Relaxed point defects in TiNbB2 (Cmcm)

Each is one defect in a periodic cell, named by the atoms that it adds and removes. Nearby atoms may have rearranged, and its site needn't be the most stable one. Unless it was free, the lattice is the bulk crystal's, which may come from another functional.

Cu in place of one Ti atom (B40CuNb20Ti19), relaxed in r2SCAN:
80
Lattice="0 0 10.4691 -7.699 -5.6653 -5.2346 7.699 -5.6653 5.2346" pbc="T T T"
Nb -3.078 -6.877 -1.302
Ti -4.626 -4.425 -1.308
B -1.541 -8.505 -0.438
B -3.073 -2.847 -0.436
B -3.078 -8.493 0.44
B 0.003 -8.49 0.436
B -1.537 -2.839 0.44
Nb -1.499 -10.142 1.31
Nb 1.505 -10.141 1.31
Ti -4.613 -6.898 1.31
Ti -1.535 -6.91 1.31
Ti 1.541 -6.91 1.31
Nb -3.072 -4.454 1.31
Nb 0.003 -4.487 1.31
Cu 0.004 -1.204 1.309
B -3.078 -8.493 2.179
B 0.003 -8.49 2.183
B 3.084 -8.493 2.179
B -1.537 -2.839 2.18
B 1.544 -2.839 2.18
B -1.541 -8.505 3.058
B 1.547 -8.505 3.058
B 0.003 -2.863 3.054
B -3.073 -2.847 3.056
B 3.079 -2.847 3.056
Nb -3.078 -6.877 3.921
Nb 0.003 -6.871 3.921
Nb 3.085 -6.877 3.922
Ti -4.626 -4.425 3.927
Ti -1.529 -4.424 3.922
Ti 1.535 -4.424 3.922
Ti 4.632 -4.425 3.927
Nb -1.511 -1.203 3.903
Nb 1.518 -1.203 3.903
Ti 0.003 -10.061 3.958
B -1.543 -8.494 4.8
B 1.549 -8.494 4.8
B -3.072 -2.833 4.793
B 0.003 -2.85 4.796
B 3.079 -2.833 4.793
B -3.084 -8.482 5.676
B 0.003 -8.473 5.677
B 3.09 -8.482 5.676
B -1.536 -2.814 5.67
B 1.542 -2.814 5.67
Nb -1.54 -10.11 6.544
Nb 1.546 -10.11 6.544
Ti -4.624 -6.913 6.544
Ti -1.535 -6.89 6.544
Ti 1.541 -6.89 6.544
Ti 4.63 -6.913 6.544
Nb 0.003 -4.457 6.544
Nb -3.076 -4.449 6.544
Nb 3.083 -4.449 6.544
Ti 0.003 -1.242 6.544
B -3.084 -8.482 7.413
B 0.003 -8.473 7.411
B 3.09 -8.482 7.413
B -1.536 -2.814 7.419
B 1.542 -2.814 7.419
B -1.543 -8.494 8.289
B 1.549 -8.494 8.289
B -3.072 -2.834 8.296
B 0.003 -2.85 8.293
B 3.079 -2.833 8.295
Ti 0.003 -10.061 9.131
Nb 0.003 -6.871 9.167
Nb 3.084 -6.877 9.167
Ti -1.529 -4.424 9.166
Ti 1.535 -4.424 9.167
Ti 4.632 -4.425 9.161
Nb -1.511 -1.202 9.186
Nb 1.518 -1.202 9.186
B 1.547 -8.505 10.031
B 0.003 -2.863 10.035
B 3.079 -2.847 10.033
B 3.084 -8.493 10.91
B 1.544 -2.839 10.909
Ti 4.619 -6.898 11.779
Nb 3.078 -4.454 11.779

Cu in place of one Nb atom (B40CuNb19Ti20), relaxed in r2SCAN:
80
Lattice="0 0 10.4691 -7.699 -5.6653 -5.2346 7.699 -5.6653 5.2346" pbc="T T T"
Nb -3.06 -6.871 -1.304
Ti -4.61 -4.423 -1.314
B -1.54 -8.508 -0.439
B -3.067 -2.826 -0.436
B -3.078 -8.488 0.439
B 0.003 -8.478 0.436
B -1.53 -2.822 0.444
Nb -1.534 -10.113 1.31
Nb 1.54 -10.113 1.31
Ti -4.61 -6.905 1.31
Ti -1.529 -6.911 1.31
Ti 1.535 -6.911 1.31
Cu 0.004 -4.566 1.311
Nb -3.042 -4.448 1.31
Ti 0.003 -1.207 1.31
B -3.078 -8.488 2.18
B 0.003 -8.478 2.183
B 3.084 -8.488 2.18
B -1.53 -2.821 2.176
B 1.536 -2.821 2.176
B 0.003 -2.83 3.046
B -1.54 -8.508 3.059
B 1.546 -8.508 3.059
B -3.067 -2.826 3.055
B 3.073 -2.826 3.055
Ti 0.003 -10.092 3.922
Nb -3.06 -6.871 3.923
Nb 0.003 -6.879 3.943
Nb 3.067 -6.871 3.923
Ti -4.61 -4.424 3.933
Ti -1.531 -4.413 3.92
Ti 1.537 -4.413 3.92
Ti 4.616 -4.424 3.933
Nb -1.527 -1.206 3.92
Nb 1.533 -1.206 3.92
B -1.544 -8.511 4.799
B 1.551 -8.511 4.799
B -3.071 -2.837 4.793
B 0.003 -2.835 4.786
B 3.077 -2.837 4.792
B -3.091 -8.498 5.676
B 0.003 -8.49 5.674
B 3.097 -8.498 5.676
B -1.534 -2.822 5.67
B 1.541 -2.822 5.67
Nb -1.527 -10.12 6.544
Nb 1.533 -10.12 6.544
Ti -4.623 -6.905 6.544
Ti -1.547 -6.908 6.544
Ti 1.553 -6.908 6.544
Ti 4.63 -6.905 6.544
Nb -3.078 -4.454 6.544
Nb 3.084 -4.454 6.544
Nb 0.003 -4.444 6.544
Ti 0.003 -1.228 6.544
B -3.091 -8.498 7.412
B 0.003 -8.49 7.415
B 3.097 -8.498 7.412
B -1.534 -2.822 7.419
B 1.541 -2.822 7.419
B -1.544 -8.511 8.289
B 1.551 -8.511 8.289
B -3.071 -2.837 8.296
B 0.003 -2.835 8.302
B 3.077 -2.837 8.296
Nb 0.003 -6.879 9.145
Ti 0.003 -10.092 9.167
Nb 3.067 -6.871 9.165
Ti -1.531 -4.413 9.169
Ti 1.537 -4.413 9.169
Ti 4.616 -4.424 9.155
Nb -1.527 -1.206 9.169
Nb 1.534 -1.206 9.169
B 1.546 -8.508 10.03
B 0.003 -2.831 10.043
B 3.073 -2.826 10.034
B 3.084 -8.488 10.908
B 1.536 -2.821 10.913
Ti 4.616 -6.905 11.779
Nb 3.048 -4.448 11.779

Cu in place of one B atom (B39CuNb20Ti20), relaxed in r2SCAN:
80
Lattice="0 0 10.4691 -7.699 -5.6653 -5.2346 7.699 -5.6653 5.2346" pbc="T T T"
Nb -6.102 -4.492 -3.894
Nb -3.104 -6.87 -1.318
Ti -4.613 -4.424 -1.3
B -1.677 -8.507 -0.494
B -3.073 -2.841 -0.439
B -3.121 -8.492 0.436
Cu 0 -8.445 0.429
B -1.535 -2.824 0.437
Ti -4.63 -6.906 1.307
Ti -1.622 -6.864 1.341
Ti 1.622 -6.864 1.341
Nb -3.076 -4.455 1.303
Nb 0 -4.463 1.304
Ti 0 -1.238 1.308
B -3.088 -8.493 2.182
B 3.088 -8.493 2.182
B -1.534 -2.828 2.175
B 1.534 -2.828 2.175
B 0 -8.534 2.326
B 0 -2.848 3.049
B -1.555 -8.515 3.08
B 1.555 -8.515 3.08
B -3.069 -2.842 3.052
B 3.069 -2.842 3.052
Nb -3.085 -6.876 3.932
Nb 0 -6.888 3.943
Nb 3.085 -6.876 3.932
Ti -4.596 -4.425 3.919
Ti -1.534 -4.428 3.921
Ti 1.534 -4.428 3.921
Ti 4.596 -4.425 3.919
Nb -1.528 -1.212 3.92
Nb 1.528 -1.212 3.92
Ti 0 -10.097 3.964
B -1.553 -8.509 4.812
B 1.553 -8.509 4.812
B -3.054 -2.841 4.796
B 0 -2.846 4.793
B 3.054 -2.841 4.796
B -3.091 -8.49 5.673
B 0 -8.492 5.679
B 3.091 -8.49 5.673
B -1.528 -2.823 5.67
B 1.528 -2.823 5.67
Nb -1.545 -10.117 6.548
Nb 1.545 -10.117 6.548
Ti -4.626 -6.907 6.538
Ti -1.55 -6.91 6.538
Ti 1.55 -6.91 6.538
Ti 4.626 -6.907 6.538
Nb -3.065 -4.455 6.543
Nb 0 -4.455 6.544
Nb 3.065 -4.455 6.543
Ti 0 -1.237 6.541
Nb 6.102 -4.492 6.575
B -3.093 -8.488 7.402
B 0 -8.488 7.418
B 3.093 -8.488 7.402
B -1.534 -2.821 7.414
B 1.534 -2.821 7.414
B -1.558 -8.498 8.272
B 1.558 -8.498 8.272
B -3.073 -2.84 8.29
B 0 -2.839 8.289
B 3.073 -2.84 8.29
Ti 0 -10.127 9.104
Nb 0 -6.811 9.066
Nb 3.104 -6.87 9.151
Ti -1.538 -4.417 9.16
Ti 1.538 -4.417 9.16
Ti 4.613 -4.424 9.169
Nb -1.537 -1.212 9.161
Nb 1.537 -1.212 9.161
B 1.677 -8.507 9.975
B 0 -2.842 10.03
B 3.073 -2.841 10.03
B 3.121 -8.492 10.905
B 1.535 -2.824 10.906
Ti 4.63 -6.906 11.776
Nb 3.076 -4.455 11.772
